Relaxed structures from a DFT study of the reaction In* + SiBr4(g) → [1 Si in In's place, with 1 Br adsorbed]* + InBr3(g) at a top In atom (originally bonded to 5 O) on bare bixbyite In2O3(111)

They can include metastable forms and reference structures, such as a clean host or a free molecule. Learned potentials proposed many of the starting structures, and made any amorphous part.

A slab (BrIn47O72Si), relaxed in r2SCAN+rVV10 with the first 40 atoms held:
121
Lattice="14.3236 0 0 -7.1618 12.4046 0 0 0 27.5" pbc="T T F"
O -0.072 6.263 6
O 1.769 9.211 6
O -1.705 9.331 6
O 3.417 6.011 6.369
O -3.668 6.436 6.37
O 0.243 12.359 6.369
O 10.505 0.03 6.508
O 8.788 2.981 6.468
O 1.933 3.287 6.508
O 5.347 3.3 6.468
O 7.343 6.12 6.468
O 9.039 9.083 6.508
In -0.003 8.268 6.784
In 6.966 1.944 6.857
In 9.152 5.06 6.857
In 5.36 5.396 6.857
In -1.804 5.543 6.966
In 3.259 8.071 6.965
In -1.463 11.191 6.966
In 10.611 2.016 7.104
In 3.6 2.203 7.105
In 1.517 5.307 7.093
In 7.267 8.181 7.105
In -3.327 8.433 7.094
In 1.802 11.065 7.093
In 0.326 2.225 7.333
In -5.4 11.005 7.333
In 5.066 11.575 7.333
O 1.904 0.682 7.372
O 12.775 1.308 7.37
O 6.798 10.41 7.373
O 5.116 0.781 7.595
O 11.085 4.04 7.595
O 5.277 7.579 7.595
O -0.346 4.232 7.854
O 3.665 9.989 7.854
O -3.326 10.585 7.854
O 1.596 7.308 8.069
O -1.633 7.364 8.07
O 0.03 10.133 8.069
O 7.191 2.211 8.973
O 5.463 5.022 8.966
O 8.808 5.154 8.957
O 10.509 1.805 9.229
O 3.525 2.385 9.239
O 7.482 8.198 9.24
O 1.908 4.877 9.292
O -3.915 8.289 9.363
O 1.98 11.653 9.376
O 0.326 1.975 9.479
O -5.592 11.167 9.485
O 5.287 11.68 9.471
In 5.352 1.279 9.749
In 10.541 3.987 9.744
In 12.586 1.356 9.834
In 5.575 7.135 9.772
In 6.865 10.223 9.841
In 2.064 0.856 9.877
In -0.001 4.135 9.974
In 7.172 4.141 9.967
In -3.581 10.32 9.967
In 3.584 10.342 9.974
In 3.768 4.315 10.126
In 1.722 6.908 10.121
In -2.047 7.427 10.119
In 0.314 10.44 10.114
In 8.716 1.144 10.189
In 8.971 6.979 10.194
O 1.896 9.016 10.45
O -0.339 6.254 10.477
O -1.563 9.521 10.476
O -1.945 3.376 10.56
O 5.193 9.055 10.584
O -3.234 12.36 10.567
O 6.834 0.064 10.7
O 10.838 5.875 10.713
O 3.796 6.476 10.715
O 8.873 3.209 10.972
O 7.092 6.059 10.976
O 5.564 3.089 11.114
O 12.764 0.936 11.887
O 7.163 10.507 11.902
O 1.786 1.019 11.976
O 0.267 4.014 12.083
O 3.05 4.249 12.051
O -3.813 10.078 12.084
O 3.49 10.675 12.116
O 9.01 0.709 12.414
O 1.468 7.018 12.439
O 9.204 7.461 12.351
In -0.336 6.007 12.645
O -1.911 7.569 12.59
In 2.105 9.076 12.589
In -1.753 9.644 12.612
O 0.36 10.261 12.561
In 7.035 0.074 12.814
Si 5.453 3.081 12.811
In 10.725 6.065 12.845
In 5.361 9.538 12.847
In -3.759 12.277 12.796
In -1.49 2.94 12.87
In 3.475 6.089 12.906
In 11.098 0.166 12.998
In 8.648 9.444 12.981
In 1.854 2.895 13.072
In 8.994 2.868 13.058
In 7.309 6.19 13.061
O 4.198 2.109 13.238
O 5.601 4.695 13.248
In -7.106 12.403 13.18
O 6.866 2.26 13.262
O 3.824 8.119 13.361
O 8.97 4.935 13.478
O -1.969 4.955 13.452
O 6.901 8.188 13.539
O -1.876 11.591 13.452
O 10.922 2.221 13.57
O 0.125 1.985 13.948
O -5.384 11.343 13.912
O 5.435 11.409 13.933
Br 2.142 4.932 15.001

A slab (BrIn47O72Si), relaxed in r2SCAN+rVV10 with the first 40 atoms held:
121
Lattice="14.3236 0 0 -7.1618 12.4046 0 0 0 27.5" pbc="T T F"
O -0.072 6.263 6
O 1.769 9.211 6
O -1.705 9.331 6
O 3.417 6.011 6.369
O -3.668 6.436 6.37
O 0.243 12.359 6.369
O 10.505 0.03 6.508
O 8.788 2.981 6.468
O 1.933 3.287 6.508
O 5.347 3.3 6.468
O 7.343 6.12 6.468
O 9.039 9.083 6.508
In -0.003 8.268 6.784
In 6.966 1.944 6.857
In 9.152 5.06 6.857
In 5.36 5.396 6.857
In -1.804 5.543 6.966
In 3.259 8.071 6.965
In -1.463 11.191 6.966
In 10.611 2.016 7.104
In 3.6 2.203 7.105
In 1.517 5.307 7.093
In 7.267 8.181 7.105
In -3.327 8.433 7.094
In 1.802 11.065 7.093
In 0.326 2.225 7.333
In -5.4 11.005 7.333
In 5.066 11.575 7.333
O 1.904 0.682 7.372
O 12.775 1.308 7.37
O 6.798 10.41 7.373
O 5.116 0.781 7.595
O 11.085 4.04 7.595
O 5.277 7.579 7.595
O -0.346 4.232 7.854
O 3.665 9.989 7.854
O -3.326 10.585 7.854
O 1.596 7.308 8.069
O -1.633 7.364 8.07
O 0.03 10.133 8.069
O 7.172 2.217 8.98
O 5.441 5.013 8.958
O 8.799 5.148 8.954
O 10.505 1.808 9.237
O 3.516 2.391 9.243
O 7.482 8.198 9.233
O 1.921 4.864 9.306
O -3.91 8.285 9.329
O 1.975 11.64 9.404
O 0.324 1.972 9.475
O -5.598 11.152 9.474
O 5.293 11.67 9.483
In 5.347 1.276 9.745
In 5.599 7.14 9.745
In 2.064 0.828 9.813
In 12.582 1.349 9.842
In 10.542 4.008 9.768
In 6.88 10.214 9.892
In -0.007 4.129 9.96
In 7.157 4.146 9.962
In -3.581 10.307 9.964
In 3.583 10.333 9.988
In 1.722 6.907 10.106
In -2.049 7.432 10.128
In 0.294 10.437 10.128
In 8.712 1.147 10.198
In 3.761 4.305 10.151
In 8.981 6.971 10.167
O -0.296 6.251 10.436
O 1.882 8.995 10.487
O -1.577 9.556 10.489
O -3.238 12.363 10.546
O -1.937 3.37 10.557
O 5.191 9.045 10.603
O 6.836 0.081 10.707
O 10.841 5.877 10.747
O 3.799 6.483 10.668
O 8.852 3.207 10.969
O 7.036 6.038 10.97
O 5.492 3.132 11.121
O 12.763 0.947 11.903
O 1.759 0.966 11.9
O 7.198 10.474 11.955
O 0.273 4.012 12.072
O -3.842 10.095 12.063
O 3.478 10.675 12.134
O 2.983 4.356 12.152
O 9.114 7.469 12.226
O -1.855 7.568 12.402
O 8.981 0.737 12.452
In -0.35 6.022 12.582
O 1.51 6.976 12.572
In 2.079 9.079 12.624
O 0.332 10.254 12.595
In -1.813 9.629 12.67
In 7.014 0.082 12.821
Si 5.396 3.127 12.819
In 3.648 6.187 12.783
In -3.797 12.225 12.769
In 1.853 2.804 12.921
In -1.507 2.972 12.865
In 5.393 9.563 12.869
In 11.081 0.18 13.005
In 10.719 6.223 12.959
In 7.362 6.256 13.038
In 8.982 2.91 13.059
In 8.714 9.404 13.139
O 4.11 2.18 13.237
O 5.511 4.756 13.25
In -7.116 12.394 13.181
O 6.803 2.311 13.255
O -1.964 4.992 13.427
O 3.842 8.148 13.393
O -1.9 11.621 13.44
O 8.963 4.961 13.476
O 10.915 2.24 13.56
O 6.882 8.196 13.607
O 0.171 2.018 13.926
O -5.395 11.401 13.934
O 5.421 11.436 13.948
Br -3.748 8.232 14.945

A slab (BrIn47O72Si), relaxed in r2SCAN+rVV10 with the first 40 atoms held:
121
Lattice="14.3236 0 0 -7.1618 12.4046 0 0 0 27.5" pbc="T T F"
O -0.072 6.263 6
O 1.769 9.211 6
O -1.705 9.331 6
O 3.417 6.011 6.369
O -3.668 6.436 6.37
O 0.243 12.359 6.369
O 10.505 0.03 6.508
O 8.788 2.981 6.468
O 1.933 3.287 6.508
O 5.347 3.3 6.468
O 7.343 6.12 6.468
O 9.039 9.083 6.508
In -0.003 8.268 6.784
In 6.966 1.944 6.857
In 9.152 5.06 6.857
In 5.36 5.396 6.857
In -1.804 5.543 6.966
In 3.259 8.071 6.965
In -1.463 11.191 6.966
In 10.611 2.016 7.104
In 3.6 2.203 7.105
In 1.517 5.307 7.093
In 7.267 8.181 7.105
In -3.327 8.433 7.094
In 1.802 11.065 7.093
In 0.326 2.225 7.333
In -5.4 11.005 7.333
In 5.066 11.575 7.333
O 1.904 0.682 7.372
O 12.775 1.308 7.37
O 6.798 10.41 7.373
O 5.116 0.781 7.595
O 11.085 4.04 7.595
O 5.277 7.579 7.595
O -0.346 4.232 7.854
O 3.665 9.989 7.854
O -3.326 10.585 7.854
O 1.596 7.308 8.069
O -1.633 7.364 8.07
O 0.03 10.133 8.069
O 8.792 5.154 8.942
O 7.179 2.237 8.962
O 5.459 5.014 8.954
O 10.514 1.806 9.232
O 3.511 2.387 9.246
O 7.486 8.204 9.236
O 1.913 4.868 9.315
O -3.924 8.286 9.35
O 1.984 11.654 9.38
O 0.331 1.98 9.484
O -5.59 11.14 9.481
O 5.275 11.679 9.479
In 5.341 1.289 9.736
In 10.535 3.978 9.735
In 5.606 7.143 9.738
In 2.062 0.819 9.826
In 12.593 1.353 9.843
In 6.854 10.226 9.842
In 7.165 4.149 9.952
In -0.015 4.156 9.982
In -3.553 10.302 9.982
In 3.561 10.321 10.002
In 3.764 4.309 10.14
In 1.716 6.913 10.118
In -2.057 7.436 10.125
In 0.312 10.45 10.125
In 8.709 1.153 10.176
In 8.973 6.972 10.175
O -0.334 6.26 10.471
O 1.901 8.995 10.494
O -1.566 9.536 10.488
O -1.94 3.375 10.569
O 3.836 6.462 10.645
O 5.191 9.048 10.591
O -3.237 12.353 10.553
O 6.827 0.129 10.668
O 10.807 5.848 10.684
O 8.859 3.217 10.962
O 7.084 6.059 10.972
O 5.507 3.141 11.113
O 1.778 0.946 11.924
O 12.778 0.949 11.903
O 7.155 10.512 11.903
O 0.286 4.051 12.104
O -3.79 10.051 12.112
O 3.048 4.323 12.161
O 3.466 10.66 12.16
O 9.179 7.45 12.338
O 8.998 0.751 12.422
O 1.575 6.918 12.383
O -2.008 7.538 12.391
O 0.376 10.395 12.365
In -0.343 6.108 12.658
In 2.005 9.058 12.689
In -1.674 9.603 12.684
In 7.013 0.109 12.78
Si 5.409 3.128 12.809
In 10.724 6.05 12.811
In 3.649 6.193 12.753
In -3.766 12.199 12.775
In 1.864 2.809 12.913
In -1.478 2.971 12.865
In 5.345 9.567 12.852
In 11.086 0.176 12.994
In 8.991 2.878 13.046
In 7.345 6.227 13.049
In 8.646 9.44 12.972
O 4.141 2.164 13.239
O 6.821 2.315 13.244
O 5.554 4.76 13.247
In -7.113 12.398 13.181
O 3.826 8.14 13.394
O -1.874 11.605 13.441
O 8.969 4.936 13.48
O -1.947 4.983 13.452
O 6.887 8.207 13.541
O 10.935 2.242 13.554
O 0.192 2.011 13.929
O -5.4 11.337 13.914
O 5.434 11.435 13.943
Br 0.006 8.388 14.752
